Relaxed surfaces of HgSn9Se18 (R-3m)

Miller indices refer to the conventional cell with roughly a = 11.5 Å, c = 19.9 Å. A slab's termination, or an adsorbate's site, needn't be the most stable one. Unless it was free, the lattice is the bulk crystal's, which may come from another functional.

A (02-21) slab (5 Hg, 90 Se and 45 Sn atoms), relaxed in r2SCAN+rVV10 with the first 40 atoms held:
140
Lattice="11.5516 0 0 -5.7758 13.5335 0 0 0 39.8888" pbc="T T F"
Sn -3.861 9.534 16.741
Sn 0 9.534 16.741
Sn 3.861 9.534 16.741
Se 3.782 1.042 16.836
Se 7.769 1.042 16.836
Se 0 1.125 16.91
Se 5.776 10.878 18.149
Se -1.923 10.787 18.205
Se 1.923 10.787 18.205
Sn 5.776 2.126 18.299
Sn 1.931 2.359 18.348
Sn 9.621 2.359 18.348
Se 0 7.46 18.505
Se 3.84 7.485 18.508
Se 7.712 7.485 18.508
Hg 5.776 5.534 19.165
Se 0 3.609 19.826
Se 3.84 3.583 19.823
Se 7.712 3.583 19.823
Sn -1.931 8.71 19.982
Sn 1.931 8.71 19.982
Sn 5.776 8.942 20.032
Se 1.923 0.281 20.125
Se 9.629 0.281 20.125
Se 5.776 0.191 20.182
Se 0 9.944 21.42
Se -3.782 10.027 21.495
Se 3.782 10.027 21.495
Sn 0 1.535 21.589
Sn 3.861 1.535 21.589
Sn 7.69 1.535 21.589
Se -1.993 6.576 21.683
Se 1.993 6.576 21.683
Se 5.776 6.659 21.758
Se 5.776 2.879 22.996
Se 1.923 2.788 23.053
Se 9.629 2.788 23.053
Sn 0 7.661 23.147
Sn 3.845 7.893 23.196
Sn 7.706 7.893 23.196
Se 1.947 4.316 7.112
Se 9.604 4.316 7.112
Se 5.776 4.419 7.083
Hg 0 7.801 7.581
Se -1.911 10.216 8.608
Se 1.911 10.216 8.608
Se 5.776 10.371 8.648
Sn 0 5.002 8.697
Sn 3.861 4.843 8.773
Sn 7.69 4.843 8.773
Se -1.962 6.279 10.216
Se 1.962 6.279 10.216
Se 5.776 6.204 10.251
Sn -3.809 10.81 10.293
Sn 0 10.81 10.28
Sn 3.809 10.81 10.293
Se 0 2.958 10.444
Se 3.842 2.848 10.487
Se 7.709 2.848 10.487
Se -1.913 12.266 11.64
Se 1.913 12.266 11.64
Se 5.776 12.279 11.667
Sn 1.913 4.216 11.911
Sn 9.638 4.216 11.911
Sn 5.776 4.108 11.958
Se 0 8.892 12.072
Se 3.818 8.875 12.063
Se 7.734 8.875 12.063
Se 0 5.434 13.413
Se 3.866 5.316 13.455
Se 7.686 5.316 13.455
Sn 5.776 10.138 13.48
Sn -1.9 10.248 13.493
Sn 1.9 10.248 13.493
Se 1.922 2.044 13.61
Se 5.776 1.969 13.644
Se 9.63 2.044 13.61
Hg 0 0.02 14.171
Se -3.82 11.551 14.925
Se 0 11.57 14.915
Se 3.82 11.551 14.925
Sn 3.835 3.172 15.144
Sn 7.717 3.172 15.144
Sn 0 3.391 15.185
Se -1.918 8.235 15.312
Se 1.918 8.235 15.312
Se 5.776 8.191 15.346
Se 5.776 4.396 16.581
Se 1.986 4.483 16.656
Se 9.566 4.483 16.656
Se -1.943 13.047 23.39
Se 1.943 13.047 23.39
Se 5.776 13.014 23.373
Hg 0 11.05 24.016
Se -1.917 9.042 24.703
Se 1.917 9.042 24.703
Se 5.776 9.124 24.672
Sn 1.89 0.773 24.855
Sn 9.661 0.773 24.855
Sn 5.776 0.939 24.871
Se 3.867 5.771 24.928
Se 7.684 5.771 24.928
Se 0 5.646 24.97
Se 0 2.015 26.337
Se 3.801 2.058 26.333
Se 7.751 2.058 26.333
Sn -1.911 6.906 26.441
Sn 1.911 6.906 26.441
Sn 5.776 7.016 26.4
Se -3.855 12.205 26.576
Se 3.855 12.205 26.576
Se 0 12.255 26.594
Se 3.837 8.329 27.82
Se 7.714 8.329 27.82
Se 0 8.224 27.865
Sn 5.776 13.417 28.038
Sn -1.952 13.472 28.043
Sn 1.952 13.472 28.043
Se -1.955 4.9 28.219
Se 1.955 4.9 28.219
Se 5.776 4.977 28.172
Se 1.924 1.219 29.495
Se 5.776 1.21 29.511
Se 9.628 1.219 29.495
Sn 3.86 6.4 29.599
Sn 7.691 6.4 29.599
Sn 0 6.251 29.669
Se -1.931 11.364 29.723
Se 1.931 11.364 29.723
Se 5.776 11.355 29.798
Hg 0 3.52 31.175
Se -1.943 6.988 31.241
Se 1.943 6.988 31.241
Sn 0 12.709 31.181
Sn -3.846 12.75 31.211
Sn 3.846 12.75 31.211
Se 5.776 6.908 31.269
Se 5.776 13.4 32.831
Se -1.919 13.17 32.88
Se 1.919 13.17 32.88

A (20-25) slab (4 Hg, 72 Se and 36 Sn atoms), relaxed in r2SCAN+rVV10 with the first 49 atoms held:
112
Lattice="11.5516 0 0 -5.7758 21.214 0 0 0 28.78" pbc="T T F"
Sn 5.776 17.853 11.626
Sn -1.931 17.992 11.819
Sn 1.931 17.992 11.819
Se 5.776 4.251 12.186
Se 1.923 4.236 12.292
Se 9.629 4.236 12.292
Se -3.84 19.836 12.34
Se 3.84 19.836 12.34
Se 0 19.85 12.362
Sn 0 6.082 12.844
Sn 3.861 6.082 12.844
Sn 7.69 6.082 12.844
Se -1.936 13.542 13.347
Se 1.936 13.542 13.347
Se 5.776 13.529 13.325
Se -1.923 7.929 13.396
Se 1.923 7.929 13.396
Se 5.776 7.914 13.501
Sn -3.845 15.386 13.869
Sn 3.845 15.386 13.869
Sn 0 15.525 14.061
Se 3.782 1.537 14.321
Se 7.769 1.537 14.321
Se 0 1.639 14.367
Se 5.776 17.201 14.413
Hg 5.776 20.027 14.39
Se -1.993 17.303 14.459
Se 1.993 17.303 14.459
Sn 5.776 3.315 14.719
Sn 1.931 3.454 14.911
Sn 9.621 3.454 14.911
Se 0 10.926 15.279
Se 3.84 5.298 15.433
Se 7.712 5.298 15.433
Se 3.853 10.911 15.384
Se 7.698 10.911 15.384
Se 0 5.311 15.455
Sn -1.915 12.758 15.936
Sn 1.915 12.758 15.936
Sn 5.776 12.758 15.936
Se -3.84 20.218 16.44
Se 0 20.204 16.418
Se 3.84 20.218 16.44
Se -3.853 14.604 16.488
Se 3.853 14.604 16.488
Se 0 14.589 16.594
Sn 3.845 0.848 16.961
Sn 7.706 0.848 16.961
Sn 0 0.987 17.154
Se 1.92 0.575 7.308
Se 9.631 0.575 7.308
Se 5.776 0.543 7.354
Hg 5.776 8.743 7.743
Sn 0 2.375 8.225
Sn 3.853 2.356 8.231
Sn 7.699 2.356 8.231
Se 1.931 4.117 8.208
Se 5.776 4.109 8.159
Se 9.621 4.117 8.208
Se 5.776 18.918 9.093
Se -1.927 18.905 9.196
Se 1.927 18.905 9.196
Sn -3.856 20.716 9.761
Sn 0 20.705 9.829
Sn 3.856 20.716 9.761
Se 0 6.797 10.225
Se 3.902 6.848 10.238
Se 7.649 6.848 10.238
Se 0 10.362 10.467
Se 0 1.279 10.597
Se 3.84 1.291 10.615
Se 7.712 1.291 10.615
Sn -1.979 8.657 10.886
Sn 1.979 8.657 10.886
Se 3.836 10.484 10.854
Se 7.716 10.484 10.854
Hg 0 13.168 10.908
Sn 5.776 8.76 10.979
Se -3.778 16.079 11.232
Se 3.778 16.079 11.232
Se 0 16.179 11.282
Se 5.776 2.659 17.496
Se 1.996 2.761 17.548
Se 9.555 2.761 17.548
Sn 0 10.072 17.772
Hg 5.776 5.668 17.89
Se -1.937 8.357 17.943
Se 1.937 8.357 17.943
Sn 3.797 10.186 17.898
Sn 7.755 10.186 17.898
Se -1.936 17.555 18.169
Se 1.936 17.555 18.169
Se 5.776 17.566 18.187
Se 5.776 8.483 18.316
Se -1.869 11.979 18.549
Se 1.869 11.979 18.549
Se 5.776 12.053 18.55
Sn -3.855 19.343 19.021
Sn 3.855 19.343 19.021
Sn 0 19.356 18.952
Se -1.928 21.157 19.582
Se 1.928 21.157 19.582
Se 5.776 21.143 19.685
Se -3.844 14.734 20.58
Se 0 14.749 20.632
Se 3.844 14.734 20.58
Sn -1.923 16.498 20.557
Sn 1.923 16.498 20.557
Sn 5.776 16.472 20.561
Se 0 18.317 21.429
Se -3.856 18.277 21.476
Se 3.856 18.277 21.476

A (40-41) slab (5 Hg, 90 Se and 45 Sn atoms), relaxed in r2SCAN+rVV10 with the first 50 atoms held:
140
Lattice="11.5516 0 0 -5.7758 26.4436 0 0 0 26.3471" pbc="T T F"
Se -1.936 21.092 10.948
Se 1.936 21.092 10.948
Se 5.776 21.067 10.941
Se 0 17.52 11.621
Se -3.782 17.625 11.582
Se 3.782 17.625 11.582
Se 0 1.066 11.678
Sn 5.776 9.103 11.659
Sn -1.931 9.337 11.698
Sn 1.931 9.337 11.698
Se 3.853 1.129 11.764
Se 7.698 1.129 11.764
Hg 5.776 12.591 12.102
Se -3.853 24.053 12.44
Se 3.853 24.053 12.44
Sn -1.931 15.845 12.506
Sn 1.931 15.845 12.506
Sn 5.776 16.079 12.545
Se 0 24.116 12.526
Se 3.782 7.557 12.622
Se 7.769 7.557 12.622
Se 0 7.662 12.583
Se 1.936 4.09 13.256
Se 5.776 4.115 13.263
Se 9.616 4.09 13.256
Sn -1.915 22.35 13.343
Sn 1.915 22.35 13.343
Sn 5.776 22.35 13.343
Se 0 14.14 13.422
Se 3.84 14.165 13.429
Se 7.712 14.165 13.429
Sn 0 2.176 14.14
Se 5.776 10.594 14.102
Se -1.993 10.699 14.063
Se 1.993 10.699 14.063
Sn 3.845 2.411 14.179
Sn 7.706 2.411 14.179
Se -3.853 20.647 14.245
Se 0 20.583 14.159
Se 3.853 20.647 14.245
Hg 0 5.665 14.583
Se -1.923 17.126 14.921
Se 1.923 17.126 14.921
Sn 3.845 8.919 14.987
Sn 7.706 8.919 14.987
Sn 0 9.153 15.027
Se 5.776 17.19 15.007
Se 1.993 0.631 15.103
Se 9.558 0.631 15.103
Se 5.776 0.736 15.064
Hg 5.776 26.32 5.993
Se -1.924 10.773 7.038
Se 1.924 10.773 7.038
Se 5.776 10.83 7.07
Se 0 22.069 7.435
Sn 0 3.091 7.516
Sn 3.848 3.212 7.568
Sn 7.703 3.212 7.568
Se -2.576 22.682 7.615
Se 2.576 22.682 7.615
Hg 0 19.512 7.782
Se -1.833 17.58 7.908
Se 1.833 17.58 7.908
Se 5.776 17.686 7.999
Sn 3.852 9.713 8.418
Sn 7.7 9.713 8.418
Se 1.956 1.484 8.486
Se 5.776 1.548 8.495
Se 9.595 1.484 8.486
Sn 0 9.759 8.474
Se 5.776 24.205 8.917
Se -1.959 24.499 8.996
Se 1.959 24.499 8.996
Se 5.776 7.886 9.217
Sn 3.87 16.384 9.234
Sn 7.681 16.384 9.234
Se 1.904 7.957 9.338
Se 9.648 7.957 9.338
Sn 0 16.27 9.318
Se 0 4.479 9.91
Se 3.836 4.529 9.955
Se 7.715 4.529 9.955
Se -1.866 14.519 10.129
Se 1.866 14.519 10.129
Se 5.776 14.594 10.105
Sn -3.915 22.807 10.101
Sn 3.915 22.807 10.101
Sn 0 22.875 10.14
Se 3.816 11.006 10.718
Se 7.736 11.006 10.718
Sn 1.921 2.812 10.833
Sn 9.631 2.812 10.833
Se 0 11.063 10.758
Sn 5.776 2.858 10.882
Se 5.776 23.763 15.711
Sn 0 15.391 15.803
Se -1.877 23.549 15.813
Se 1.877 23.549 15.813
Se 5.776 7.192 15.927
Sn 3.854 15.442 15.851
Sn 7.698 15.442 15.851
Se 1.962 7.247 15.967
Se 9.589 7.247 15.967
Se 0 3.651 16.574
Se 3.915 3.726 16.566
Se 7.637 3.726 16.566
Sn 0 21.706 16.585
Sn -3.934 21.957 16.57
Sn 3.934 21.957 16.57
Se -1.943 13.71 16.705
Se 1.943 13.71 16.705
Se 5.776 13.727 16.7
Se 3.872 10.296 17.349
Se 7.68 10.296 17.349
Sn 5.776 1.962 17.373
Sn 1.91 1.862 17.454
Sn 9.641 1.862 17.454
Se 0 10.367 17.474
Se -2.002 20.152 17.689
Se 2.002 20.152 17.689
Se 5.776 20.565 17.755
Sn 5.776 8.494 18.212
Se 0 16.676 18.194
Sn 1.924 8.538 18.267
Sn 9.628 8.538 18.267
Se 3.851 16.68 18.253
Se 7.701 16.68 18.253
Se 0 0.561 18.683
Se 3.941 0.633 18.761
Se 7.611 0.633 18.761
Hg 0 25.133 18.875
Sn -1.911 14.982 19.113
Sn 1.911 14.982 19.113
Sn 5.776 14.976 19.126
Se -2.582 21.972 19.069
Se 2.582 21.972 19.069
Se 0 22.569 19.26
Se 0 7.417 19.613
Se 3.852 7.48 19.648
Se 7.7 7.48 19.648

A (10-10) slab (4 Hg, 72 Se and 36 Sn atoms), relaxed in r2SCAN+rVV10 with the first 38 atoms held:
112
Lattice="11.5516 0 0 0 19.6744 0 0 0 26.5858" pbc="T T F"
Sn 5.776 3.042 11.626
Sn 1.931 3.279 11.635
Sn 9.621 3.279 11.635
Hg 5.776 6.558 11.626
Sn 1.931 9.837 11.616
Sn 9.621 9.837 11.616
Sn 5.776 10.075 11.626
Sn 1.915 16.395 11.626
Sn 5.776 16.395 11.626
Sn 9.637 16.395 11.626
Se 0 1.729 12.725
Se 0 8.262 12.74
Se 3.84 8.287 12.743
Se 7.712 8.287 12.743
Se 0 14.746 12.658
Se 3.853 14.82 12.736
Se 7.698 14.82 12.736
Se 3.782 1.63 12.777
Se 7.769 1.63 12.777
Se 1.993 4.928 13.809
Se 9.558 4.928 13.809
Se 1.936 17.945 13.842
Se 9.616 17.945 13.842
Se 5.776 17.971 13.846
Se 5.776 4.829 13.861
Se 1.923 11.413 13.85
Se 9.629 11.413 13.85
Se 5.776 11.486 13.927
Hg 0 0 14.96
Sn 3.845 3.279 14.951
Sn 7.706 3.279 14.951
Sn 0 3.516 14.96
Sn 0 9.837 14.96
Sn 3.861 9.837 14.96
Sn 7.69 9.837 14.96
Sn 0 16.158 14.96
Sn 3.845 16.395 14.97
Sn 7.706 16.395 14.97
Hg 0 13.914 6.584
Se 1.926 4.055 6.834
Se 5.776 4.09 6.847
Se 9.626 4.055 6.834
Se 5.776 10.976 6.885
Se 1.911 11.174 6.927
Se 9.641 11.174 6.927
Se 1.927 17.554 6.955
Se 5.776 17.595 6.955
Se 9.625 17.554 6.955
Sn 3.851 3.179 8.335
Sn 7.7 3.179 8.335
Sn 0 16.455 8.331
Sn 0 3.242 8.383
Sn 0 10.18 8.385
Sn 3.82 10.157 8.387
Sn 7.732 10.157 8.387
Sn 3.854 16.627 8.408
Sn 7.697 16.627 8.408
Se 1.922 8.399 9.31
Se 9.63 8.399 9.31
Se 5.776 1.492 9.402
Se 5.776 8.402 9.389
Se 1.966 14.844 9.433
Se 9.585 14.844 9.433
Se 5.776 14.88 9.391
Se 1.905 1.583 9.503
Se 9.647 1.583 9.503
Se 3.831 4.79 10.438
Se 7.721 4.79 10.438
Se 0 4.862 10.466
Se 0 17.99 10.543
Se 0 11.526 10.618
Se 3.792 11.6 10.576
Se 7.759 11.6 10.576
Se 3.854 18.057 10.615
Se 7.697 18.057 10.615
Se 1.922 8.176 15.971
Se 5.776 8.242 16.043
Se 9.63 8.176 15.971
Se 1.984 14.633 16.01
Se 9.568 14.633 16.01
Se 5.776 14.707 15.968
Se 5.776 1.697 16.12
Se 1.945 1.768 16.147
Se 9.606 1.768 16.147
Se 3.871 4.975 17.083
Se 7.681 4.975 17.083
Se 0 5.066 17.184
Se 0 11.352 17.195
Se 3.809 11.388 17.153
Se 7.742 11.388 17.153
Se 0 17.831 17.197
Se 3.854 17.833 17.276
Se 7.697 17.833 17.276
Sn 5.776 3.316 18.202
Sn 1.921 9.606 18.177
Sn 9.63 9.606 18.177
Sn 1.956 16.075 18.199
Sn 5.776 16.053 18.201
Sn 9.595 16.075 18.199
Sn 1.925 3.379 18.251
Sn 9.627 3.379 18.251
Sn 5.776 9.777 18.255
Se 0 8.638 19.63
Se 3.849 8.679 19.631
Se 7.703 8.679 19.631
Se 0 2.468 19.739
Se 3.865 15.058 19.658
Se 7.686 15.058 19.658
Se 0 15.256 19.701
Se 3.85 2.503 19.752
Se 7.701 2.503 19.752
Hg 5.776 12.319 20.002

A (31-42) slab (5 Hg, 90 Se and 45 Sn atoms), relaxed in r2SCAN+rVV10 with the first 46 atoms held:
140
Lattice="9.3535 0 0 -0.4717 30.3416 0 0 0 27.0938" pbc="T T F"
Se 5.097 1.757 11.6
Se 4.652 21.979 11.586
Se 4.855 11.921 11.694
Sn 2.465 2.318 11.831
Sn 2.148 12.268 11.769
Sn 1.985 22.386 11.777
Se 8.972 2.589 11.943
Se 8.804 12.68 11.93
Se 8.671 22.809 11.928
Se 7.21 8.976 12.493
Se 7.043 19.067 12.481
Se 6.873 29.189 12.496
Sn 4.196 19.338 12.592
Sn 4.205 29.613 12.647
Sn 4.513 9.389 12.654
Se 1.806 9.735 12.729
Se 1.565 19.9 12.824
Se 1.538 30.02 12.838
Se -0.057 26.411 13.349
Se 0.231 6.085 13.382
Se 0.077 16.197 13.378
Sn 6.897 6.486 13.547
Hg 6.661 21.657 13.547
Sn 6.589 26.71 13.539
Sn 6.733 16.604 13.554
Se 4.209 6.886 13.712
Se 4.027 16.902 13.745
Se 3.892 27.116 13.715
Se 2.432 13.294 14.256
Se 2.405 23.414 14.27
Se 2.635 3.237 14.365
Sn 9.282 3.583 14.44
Sn 9.118 13.701 14.447
Sn -0.227 23.975 14.501
Se 6.584 3.995 14.601
Se 6.45 14.124 14.598
Se 6.28 24.246 14.613
Se 4.99 0.292 15.163
Se 4.823 10.383 15.151
Se 4.652 20.504 15.166
Sn 2.292 0.704 15.325
Sn 1.975 10.653 15.263
Sn 1.985 20.928 15.317
Se 8.939 1.05 15.399
Se 8.698 11.215 15.494
Se 8.671 21.335 15.508
Se 1.975 15.771 6.621
Se 1.647 25.79 6.575
Se 2.357 5.983 6.756
Hg 0.49 9.492 6.949
Se 6.752 17.089 7.229
Se 6.368 26.965 7.305
Se 6.913 6.996 7.398
Se 4.787 3.142 7.639
Sn 0.046 6.615 7.65
Se 4.606 13.067 7.63
Se 4.341 23.096 7.552
Sn 8.747 26.278 7.635
Sn 9.071 16.284 7.664
Sn 2.441 3.869 8.349
Sn 1.97 23.802 8.34
Se 6.588 30.338 8.274
Se 9.071 4.042 8.416
Sn 2.222 13.785 8.373
Se 8.801 13.877 8.547
Se 8.557 23.91 8.604
Se 7.254 10.542 8.941
Se 6.991 20.587 8.858
Sn 4.703 0.916 9.115
Sn 4.463 21.044 9.154
Se 1.975 1.224 9.312
Sn 4.73 11.044 9.252
Se 1.91 11.238 9.275
Se 1.675 21.297 9.289
Hg 8.662 1.411 9.575
Sn 6.753 18.136 9.745
Se 0.142 17.632 9.849
Se -0.15 27.743 9.763
Sn 6.444 28.055 9.848
Sn 6.941 8.101 9.882
Se 4.052 18.464 9.925
Se 0.346 7.622 10.027
Se 4.26 8.474 10.016
Se 3.846 28.556 10.143
Se 2.298 24.926 10.687
Se 2.644 4.81 10.798
Se 2.477 14.818 10.759
Sn 9.224 5.114 10.946
Se 6.588 5.557 10.991
Sn 9.079 15.153 10.97
Se 6.431 15.653 10.99
Sn 8.927 25.289 10.965
Se 6.249 25.645 11.052
Se 7.074 17.669 16.042
Se 7.206 7.415 16.102
Sn 4.57 7.858 16.147
Sn 4.396 18.024 16.129
Se 6.892 27.66 16.103
Sn 4.243 28.16 16.123
Se 1.797 8.162 16.296
Se 1.492 28.495 16.335
Se 1.672 18.388 16.407
Se 0.124 14.758 16.951
Se 0.181 4.498 17.077
Se 4.095 5.35 17.066
Sn 6.854 4.871 17.212
Sn 6.878 15.259 17.245
Se -0.082 24.849 17.169
Se 3.827 25.681 17.245
Se 4.119 15.57 17.331
Sn 6.57 25.178 17.349
Hg 5.132 11.56 17.519
Se 2.531 1.734 17.819
Sn 9.064 1.927 17.842
Se 2.466 11.748 17.782
Se 2.294 22.017 17.805
Sn 8.859 22.27 17.94
Sn 9.091 12.055 17.979
Se 6.54 2.43 18.153
Se 6.332 22.726 18.236
Se 4.766 19.403 18.49
Se 4.521 29.436 18.547
Se 4.723 8.93 18.678
Sn 1.999 9.103 18.745
Sn 1.747 29.528 18.721
Se 6.735 12.975 18.82
Sn 1.999 19.511 18.754
Sn 4.395 6.357 19.444
Sn 4.252 27.029 19.43
Se 9.007 9.83 19.455
Sn 4.576 17.036 19.459
Se 8.982 20.218 19.541
Se 8.716 30.246 19.463
Se 6.881 5.976 19.696
Se 6.955 16.348 19.789
Se 6.571 26.225 19.865
Hg 3.951 3.48 20.145
Se 2.084 6.989 20.338
Se 2.323 17.524 20.519
Se 1.995 27.542 20.473
